Relaxed structures from a DFT study of SiH4 adsorbed on Ru(0001), with a quarter layer of O in hcp hollows (2×2)

They can include metastable forms and reference structures, such as a clean host or a free molecule. Learned potentials proposed many of the starting structures, and made any amorphous part.

A slab (H4O4Ru64Si), relaxed in r2SCAN+rVV10 with the first 32 atoms held:
73
Lattice="10.788 0 0 -5.394 9.3427 0 0 0 24" pbc="T T F"
Ru 0 1.557 5
Ru 2.697 1.557 5
Ru 5.394 1.557 5
Ru 8.091 1.557 5
Ru -1.349 3.893 5
Ru 1.349 3.893 5
Ru 4.045 3.893 5
Ru 6.743 3.893 5
Ru -2.697 6.229 5
Ru 0 6.229 5
Ru 2.697 6.229 5
Ru 5.394 6.229 5
Ru -4.045 8.564 5
Ru -1.349 8.564 5
Ru 1.349 8.564 5
Ru 4.045 8.564 5
Ru 1.349 0.779 7.126
Ru 4.045 0.779 7.126
Ru 6.743 0.779 7.126
Ru 9.44 0.779 7.126
Ru 0 3.114 7.126
Ru 2.697 3.114 7.126
Ru 5.394 3.114 7.126
Ru 8.091 3.114 7.126
Ru -1.349 5.45 7.126
Ru 1.349 5.45 7.126
Ru 4.045 5.45 7.126
Ru 6.743 5.45 7.126
Ru -2.697 7.786 7.126
Ru 0 7.786 7.126
Ru 2.697 7.786 7.126
Ru 5.394 7.786 7.126
Ru 0.006 1.549 9.212
Ru 5.398 1.545 9.225
Ru -2.696 6.233 9.225
Ru 2.709 6.226 9.212
Ru 2.694 1.531 9.255
Ru 8.087 1.525 9.265
Ru -1.326 3.909 9.257
Ru 1.329 3.908 9.252
Ru 4.07 3.907 9.269
Ru 6.72 3.906 9.267
Ru 0.007 6.199 9.256
Ru 5.397 6.195 9.262
Ru -4.024 8.594 9.266
Ru -1.379 8.583 9.255
Ru 1.38 8.572 9.268
Ru 4.024 8.583 9.262
Ru 9.348 0.75 11.348
Ru 2.69 3.119 11.275
Ru 8.093 3.109 11.256
Ru -0.008 3.216 11.337
Ru -1.253 5.396 11.342
Ru 1.274 5.402 11.347
Ru -0.011 7.787 11.251
Ru 5.381 7.756 11.346
Ru 4.003 0.721 11.375
Ru 6.826 0.72 11.359
Ru 5.391 3.195 11.355
Ru 4.121 5.383 11.36
Ru 6.667 5.384 11.351
Ru -2.661 7.838 11.366
Ru 2.694 7.866 11.356
Ru 1.391 0.743 11.528
H 2.629 1.626 12.46
O 5.443 1.557 12.501
O -0.15 1.68 12.531
O -2.666 6.149 12.479
O 2.689 6.211 12.487
H 5.262 7.397 13.021
Si -4.405 8.621 13.411
H -3.389 7.849 14.175
H 0.177 0.009 14.418

A slab (H4O4Ru64Si), relaxed in r2SCAN+rVV10 with the first 32 atoms held:
73
Lattice="10.788 0 0 -5.394 9.3427 0 0 0 24" pbc="T T F"
Ru 0 1.557 5
Ru 2.697 1.557 5
Ru 5.394 1.557 5
Ru 8.091 1.557 5
Ru -1.349 3.893 5
Ru 1.349 3.893 5
Ru 4.045 3.893 5
Ru 6.743 3.893 5
Ru -2.697 6.229 5
Ru 0 6.229 5
Ru 2.697 6.229 5
Ru 5.394 6.229 5
Ru -4.045 8.564 5
Ru -1.349 8.564 5
Ru 1.349 8.564 5
Ru 4.045 8.564 5
Ru 1.349 0.779 7.126
Ru 4.045 0.779 7.126
Ru 6.743 0.779 7.126
Ru 9.44 0.779 7.126
Ru 0 3.114 7.126
Ru 2.697 3.114 7.126
Ru 5.394 3.114 7.126
Ru 8.091 3.114 7.126
Ru -1.349 5.45 7.126
Ru 1.349 5.45 7.126
Ru 4.045 5.45 7.126
Ru 6.743 5.45 7.126
Ru -2.697 7.786 7.126
Ru 0 7.786 7.126
Ru 2.697 7.786 7.126
Ru 5.394 7.786 7.126
Ru 0.005 1.559 9.209
Ru 5.401 1.558 9.209
Ru -2.691 6.223 9.211
Ru 2.703 6.234 9.223
Ru -4.018 8.576 9.248
Ru -1.371 8.577 9.247
Ru 2.701 1.532 9.256
Ru 8.095 1.527 9.258
Ru -1.319 3.901 9.261
Ru 1.327 3.911 9.261
Ru 4.071 3.912 9.262
Ru 6.717 3.904 9.258
Ru -0.001 6.202 9.264
Ru 5.402 6.199 9.261
Ru 1.374 8.578 9.264
Ru 4.02 8.58 9.264
Ru 1.441 0.737 11.343
Ru 3.957 0.74 11.343
Ru 2.697 3.119 11.253
Ru 5.372 3.21 11.349
Ru -0.017 7.785 11.272
Ru 5.412 7.783 11.272
Ru -2.697 7.883 11.342
Ru 0.025 3.212 11.351
Ru 8.093 3.164 11.351
Ru -1.258 5.415 11.357
Ru 1.273 5.414 11.355
Ru 4.13 5.411 11.355
Ru 6.66 5.419 11.353
Ru 2.697 7.808 11.398
Ru 6.725 0.756 11.477
Ru 9.462 0.76 11.479
H 1.248 8.593 12.441
H 4.162 8.598 12.437
O 2.703 6.135 12.523
O -2.69 6.251 12.478
O 0.194 1.64 12.553
O 5.21 1.642 12.555
H 8.089 3.387 13.04
Si 8.093 1.642 13.14
H 8.087 1.567 14.621

A slab (H4O4Ru64Si), relaxed in r2SCAN+rVV10 with the first 32 atoms held:
73
Lattice="10.788 0 0 -5.394 9.3427 0 0 0 24" pbc="T T F"
Ru 0 1.557 5
Ru 2.697 1.557 5
Ru 5.394 1.557 5
Ru 8.091 1.557 5
Ru -1.349 3.893 5
Ru 1.349 3.893 5
Ru 4.045 3.893 5
Ru 6.743 3.893 5
Ru -2.697 6.229 5
Ru 0 6.229 5
Ru 2.697 6.229 5
Ru 5.394 6.229 5
Ru -4.045 8.564 5
Ru -1.349 8.564 5
Ru 1.349 8.564 5
Ru 4.045 8.564 5
Ru 1.349 0.779 7.126
Ru 4.045 0.779 7.126
Ru 6.743 0.779 7.126
Ru 9.44 0.779 7.126
Ru 0 3.114 7.126
Ru 2.697 3.114 7.126
Ru 5.394 3.114 7.126
Ru 8.091 3.114 7.126
Ru -1.349 5.45 7.126
Ru 1.349 5.45 7.126
Ru 4.045 5.45 7.126
Ru 6.743 5.45 7.126
Ru -2.697 7.786 7.126
Ru 0 7.786 7.126
Ru 2.697 7.786 7.126
Ru 5.394 7.786 7.126
Ru 0.004 1.556 9.219
Ru 5.395 1.554 9.211
Ru -2.682 6.225 9.231
Ru 2.695 6.219 9.222
Ru 2.698 1.532 9.258
Ru 8.093 1.536 9.258
Ru -1.319 3.89 9.258
Ru 1.324 3.892 9.258
Ru 4.082 3.907 9.257
Ru 6.72 3.9 9.267
Ru 0.004 6.191 9.259
Ru 5.398 6.202 9.268
Ru -4.015 8.563 9.261
Ru -1.374 8.579 9.265
Ru 1.372 8.578 9.257
Ru 4.021 8.575 9.254
Ru 1.429 0.711 11.347
Ru 6.824 0.73 11.347
Ru 9.351 0.719 11.335
Ru 2.689 3.115 11.343
Ru 8.086 3.114 11.264
Ru -1.271 5.429 11.344
Ru -0.001 7.786 11.253
Ru 5.394 7.786 11.255
Ru 2.693 7.892 11.34
Ru 3.973 0.741 11.357
Ru 5.418 3.193 11.388
Ru 4.143 5.428 11.38
Ru 6.678 5.405 11.351
Ru 1.283 5.461 11.351
Ru -2.691 7.881 11.362
Ru -0.028 3.179 11.57
O -0.03 1.337 12.524
O 5.43 1.518 12.5
H 3.856 3.724 12.474
O -2.696 6.228 12.489
O 2.731 6.307 12.485
H -0.342 3.721 13.105
Si 1.548 3.441 13.405
H 1.68 4.707 14.174
H 1.436 2.347 14.406

A slab (H4O4Ru64Si), relaxed in r2SCAN+rVV10 with the first 32 atoms held:
73
Lattice="10.788 0 0 -5.394 9.3427 0 0 0 24" pbc="T T F"
Ru 0 1.557 5
Ru 2.697 1.557 5
Ru 5.394 1.557 5
Ru 8.091 1.557 5
Ru -1.349 3.893 5
Ru 1.349 3.893 5
Ru 4.045 3.893 5
Ru 6.743 3.893 5
Ru -2.697 6.229 5
Ru 0 6.229 5
Ru 2.697 6.229 5
Ru 5.394 6.229 5
Ru -4.045 8.564 5
Ru -1.349 8.564 5
Ru 1.349 8.564 5
Ru 4.045 8.564 5
Ru 1.349 0.779 7.126
Ru 4.045 0.779 7.126
Ru 6.743 0.779 7.126
Ru 9.44 0.779 7.126
Ru 0 3.114 7.126
Ru 2.697 3.114 7.126
Ru 5.394 3.114 7.126
Ru 8.091 3.114 7.126
Ru -1.349 5.45 7.126
Ru 1.349 5.45 7.126
Ru 4.045 5.45 7.126
Ru 6.743 5.45 7.126
Ru -2.697 7.786 7.126
Ru 0 7.786 7.126
Ru 2.697 7.786 7.126
Ru 5.394 7.786 7.126
Ru 0.004 1.545 9.225
Ru 5.4 1.55 9.211
Ru -2.685 6.226 9.212
Ru 2.699 6.233 9.225
Ru 2.693 1.525 9.265
Ru 8.089 1.531 9.255
Ru -1.324 3.907 9.269
Ru 1.326 3.906 9.267
Ru 4.068 3.908 9.257
Ru 6.723 3.908 9.252
Ru 0.003 6.195 9.262
Ru 5.401 6.199 9.256
Ru -4.014 8.571 9.268
Ru -1.37 8.583 9.262
Ru 1.37 8.594 9.266
Ru 4.015 8.583 9.255
Ru 3.954 0.75 11.348
Ru 2.698 3.109 11.256
Ru 8.084 3.119 11.275
Ru 5.386 3.216 11.337
Ru 4.141 5.396 11.342
Ru 6.668 5.402 11.347
Ru -0.013 7.756 11.347
Ru 5.383 7.787 11.251
Ru 1.432 0.72 11.359
Ru 9.397 0.721 11.375
Ru -0.003 3.195 11.355
Ru -1.273 5.383 11.36
Ru 1.273 5.384 11.351
Ru 2.733 7.839 11.366
Ru -2.7 7.866 11.356
Ru 6.785 0.744 11.528
O 0.049 1.557 12.501
H 8.024 1.625 12.462
O 5.244 1.68 12.53
O 2.728 6.149 12.479
O -2.705 6.211 12.487
H -0.133 7.398 13.022
Si 0.989 8.622 13.41
H 2.01 7.854 14.171
H 5.572 0.01 14.419

A slab (H4O4Ru64Si), relaxed in r2SCAN+rVV10 with the first 32 atoms held:
73
Lattice="10.788 0 0 -5.394 9.3427 0 0 0 24" pbc="T T F"
Ru 0 1.557 5
Ru 2.697 1.557 5
Ru 5.394 1.557 5
Ru 8.091 1.557 5
Ru -1.349 3.893 5
Ru 1.349 3.893 5
Ru 4.045 3.893 5
Ru 6.743 3.893 5
Ru -2.697 6.229 5
Ru 0 6.229 5
Ru 2.697 6.229 5
Ru 5.394 6.229 5
Ru -4.045 8.564 5
Ru -1.349 8.564 5
Ru 1.349 8.564 5
Ru 4.045 8.564 5
Ru 1.349 0.779 7.126
Ru 4.045 0.779 7.126
Ru 6.743 0.779 7.126
Ru 9.44 0.779 7.126
Ru 0 3.114 7.126
Ru 2.697 3.114 7.126
Ru 5.394 3.114 7.126
Ru 8.091 3.114 7.126
Ru -1.349 5.45 7.126
Ru 1.349 5.45 7.126
Ru 4.045 5.45 7.126
Ru 6.743 5.45 7.126
Ru -2.697 7.786 7.126
Ru 0 7.786 7.126
Ru 2.697 7.786 7.126
Ru 5.394 7.786 7.126
Ru 0.008 1.556 9.211
Ru 5.397 1.556 9.211
Ru -2.684 6.228 9.224
Ru 2.698 6.217 9.224
Ru 2.697 1.529 9.267
Ru 8.093 1.532 9.254
Ru -1.321 3.895 9.255
Ru 1.313 3.893 9.261
Ru 4.077 3.906 9.262
Ru 6.719 3.902 9.265
Ru 0.005 6.192 9.258
Ru 5.401 6.198 9.271
Ru -4.011 8.568 9.265
Ru -1.37 8.583 9.266
Ru 1.373 8.576 9.256
Ru 4.023 8.572 9.256
Ru 6.827 0.734 11.348
Ru 9.356 0.72 11.338
Ru 2.729 3.116 11.348
Ru 8.093 3.104 11.277
Ru 0.004 7.774 11.253
Ru 5.398 7.788 11.256
Ru 2.696 7.887 11.342
Ru 1.427 0.706 11.351
Ru 3.979 0.734 11.357
Ru 5.416 3.202 11.357
Ru -1.269 5.438 11.372
Ru 4.148 5.412 11.354
Ru 6.676 5.402 11.355
Ru 1.287 5.454 11.365
Ru -2.687 7.878 11.358
Ru 0.007 3.158 11.532
O -0.021 1.353 12.532
O 5.419 1.548 12.488
H -1.358 3.77 12.474
O -2.715 6.256 12.498
O 2.759 6.285 12.48
H 3.103 3.193 13.02
Si 1.475 3.539 13.41
H 1.612 4.816 14.161
H 1.267 2.475 14.426

A slab (H4O4Ru64Si), relaxed in rev-vdW-DF2 with the first 32 atoms held:
73
Lattice="10.8452 0 0 -5.4226 9.3922 0 0 0 24.1272" pbc="T T F"
Ru 0 1.565 5.027
Ru 2.711 1.565 5.027
Ru 5.423 1.565 5.027
Ru 8.134 1.565 5.027
Ru -1.356 3.914 5.027
Ru 1.356 3.914 5.027
Ru 4.066 3.914 5.027
Ru 6.779 3.914 5.027
Ru -2.711 6.262 5.027
Ru 0 6.262 5.027
Ru 2.711 6.262 5.027
Ru 5.423 6.262 5.027
Ru -4.066 8.609 5.027
Ru -1.356 8.609 5.027
Ru 1.356 8.609 5.027
Ru 4.066 8.609 5.027
Ru 1.356 0.783 7.164
Ru 4.066 0.783 7.164
Ru 6.779 0.783 7.164
Ru 9.49 0.783 7.164
Ru 0 3.131 7.164
Ru 2.711 3.131 7.164
Ru 5.423 3.131 7.164
Ru 8.134 3.131 7.164
Ru -1.356 5.479 7.164
Ru 1.356 5.479 7.164
Ru 4.066 5.479 7.164
Ru 6.779 5.479 7.164
Ru -2.711 7.827 7.164
Ru 0 7.827 7.164
Ru 2.711 7.827 7.164
Ru 5.423 7.827 7.164
Ru 2.716 1.542 9.304
Ru 8.138 1.536 9.306
Ru 0.006 1.567 9.259
Ru 5.429 1.566 9.258
Ru -1.327 3.922 9.308
Ru 1.335 3.93 9.31
Ru 4.091 3.93 9.31
Ru 6.753 3.924 9.306
Ru -0.001 6.237 9.312
Ru 5.431 6.234 9.309
Ru -2.705 6.255 9.261
Ru 2.717 6.267 9.272
Ru -4.041 8.62 9.296
Ru -1.376 8.621 9.295
Ru 1.379 8.622 9.311
Ru 4.044 8.624 9.312
Ru 2.712 3.135 11.316
Ru -0.016 7.826 11.335
Ru 5.441 7.823 11.334
Ru 1.446 0.741 11.404
Ru 3.983 0.745 11.404
Ru 0.024 3.227 11.411
Ru 5.401 3.224 11.409
Ru 8.135 3.18 11.405
Ru -1.266 5.445 11.416
Ru 1.283 5.444 11.414
Ru 4.149 5.441 11.415
Ru 6.697 5.449 11.413
Ru -2.712 7.922 11.403
Ru 6.761 0.762 11.528
Ru 9.513 0.766 11.53
Ru 2.711 7.846 11.458
O -2.704 6.283 12.545
H 1.256 8.629 12.504
H 4.182 8.635 12.501
O 0.19 1.648 12.621
O 5.245 1.649 12.622
O 2.718 6.164 12.593
H 8.13 3.403 13.107
Si 8.136 1.644 13.208
H 8.13 1.571 14.7

A slab (H4O4Ru64Si), relaxed in vdW-DF2 with the first 32 atoms held:
73
Lattice="11.1785 0 0 -5.5893 9.6809 0 0 0 24.8688" pbc="T T F"
Ru 0 1.613 5.181
Ru 2.795 1.613 5.181
Ru 5.589 1.613 5.181
Ru 8.384 1.613 5.181
Ru -1.398 4.034 5.181
Ru 1.398 4.034 5.181
Ru 4.191 4.034 5.181
Ru 6.987 4.034 5.181
Ru -2.795 6.455 5.181
Ru 0 6.455 5.181
Ru 2.795 6.455 5.181
Ru 5.589 6.455 5.181
Ru -4.191 8.874 5.181
Ru -1.398 8.874 5.181
Ru 1.398 8.874 5.181
Ru 4.191 8.874 5.181
Ru 1.398 0.807 7.384
Ru 4.191 0.807 7.384
Ru 6.987 0.807 7.384
Ru 9.782 0.807 7.384
Ru 0 3.227 7.384
Ru 2.795 3.227 7.384
Ru 5.589 3.227 7.384
Ru 8.384 3.227 7.384
Ru -1.398 5.647 7.384
Ru 1.398 5.647 7.384
Ru 4.191 5.647 7.384
Ru 6.987 5.647 7.384
Ru -2.795 8.068 7.384
Ru 0 8.068 7.384
Ru 2.795 8.068 7.384
Ru 5.589 8.068 7.384
Ru 0.003 1.615 9.538
Ru 5.598 1.613 9.537
Ru -2.788 6.448 9.537
Ru 2.799 1.584 9.591
Ru 8.388 1.58 9.599
Ru -1.367 4.044 9.601
Ru 6.959 4.047 9.597
Ru 1.371 4.054 9.594
Ru 4.222 4.054 9.595
Ru -0.004 6.424 9.6
Ru 5.6 6.42 9.598
Ru 2.8 6.462 9.551
Ru -4.16 8.886 9.585
Ru -1.425 8.888 9.583
Ru 1.426 8.889 9.593
Ru 4.162 8.892 9.594
Ru 2.795 3.233 11.649
Ru -0.018 8.07 11.674
Ru 5.607 8.068 11.675
Ru 1.505 0.76 11.757
Ru 4.091 0.763 11.757
Ru 0.03 3.343 11.761
Ru 5.563 3.34 11.759
Ru 8.385 3.271 11.755
Ru -1.293 5.608 11.771
Ru 1.31 5.605 11.764
Ru 4.289 5.601 11.765
Ru 6.892 5.612 11.768
Ru 2.793 8.109 11.806
Ru -2.795 8.18 11.759
Ru 6.984 0.781 11.911
Ru 9.793 0.785 11.917
O 2.803 6.362 12.923
O -2.787 6.473 12.887
H 1.25 8.893 12.852
H 4.363 8.904 12.856
O 0.211 1.71 12.968
O 5.394 1.708 12.967
H 8.383 3.386 13.518
Si 8.384 1.687 13.611
H 8.373 1.596 15.092

A slab (H4O4Ru64Si), relaxed in RPBE with the first 32 atoms held:
73
Lattice="10.939 0 0 -5.4695 9.4735 0 0 0 24.336" pbc="T T F"
Ru 0 1.579 5.07
Ru 2.735 1.579 5.07
Ru 5.47 1.579 5.07
Ru 8.204 1.579 5.07
Ru -1.368 3.947 5.07
Ru 1.368 3.947 5.07
Ru 4.102 3.947 5.07
Ru 6.837 3.947 5.07
Ru -2.735 6.316 5.07
Ru 0 6.316 5.07
Ru 2.735 6.316 5.07
Ru 5.469 6.316 5.07
Ru -4.102 8.684 5.07
Ru -1.368 8.684 5.07
Ru 1.368 8.684 5.07
Ru 4.102 8.684 5.07
Ru 1.368 0.79 7.226
Ru 4.102 0.79 7.226
Ru 6.837 0.79 7.226
Ru 9.572 0.79 7.226
Ru 0 3.158 7.226
Ru 2.735 3.158 7.226
Ru 5.469 3.158 7.226
Ru 8.204 3.158 7.226
Ru -1.368 5.526 7.226
Ru 1.368 5.526 7.226
Ru 4.102 5.526 7.226
Ru 6.837 5.526 7.226
Ru -2.735 7.895 7.226
Ru 0 7.895 7.226
Ru 2.735 7.895 7.226
Ru 5.47 7.895 7.226
Ru 0.005 1.582 9.334
Ru 5.476 1.58 9.334
Ru -2.729 6.309 9.337
Ru 2.74 6.322 9.349
Ru 8.208 1.548 9.387
Ru 2.739 1.552 9.385
Ru -1.338 3.956 9.392
Ru 1.344 3.966 9.391
Ru 4.129 3.966 9.392
Ru 6.811 3.959 9.389
Ru -0.002 6.289 9.394
Ru 5.478 6.286 9.392
Ru -4.074 8.696 9.377
Ru -1.391 8.697 9.377
Ru 1.393 8.697 9.393
Ru 4.075 8.7 9.393
Ru 2.735 3.162 11.405
Ru -0.016 7.895 11.428
Ru 5.486 7.893 11.426
Ru 1.46 0.749 11.499
Ru 4.015 0.753 11.5
Ru 8.206 3.206 11.506
Ru 0.026 3.256 11.509
Ru 5.446 3.253 11.507
Ru -1.277 5.492 11.514
Ru 1.293 5.491 11.511
Ru 4.184 5.488 11.511
Ru 6.754 5.496 11.511
Ru -2.735 7.994 11.499
Ru 6.815 0.77 11.637
Ru 9.6 0.773 11.638
Ru 2.734 7.913 11.562
H 1.276 8.708 12.586
H 4.211 8.713 12.583
O 0.204 1.665 12.73
O 5.275 1.667 12.732
O 2.741 6.212 12.702
O -2.728 6.343 12.652
H 8.202 3.412 13.214
Si 8.208 1.656 13.313
H 8.207 1.592 14.808
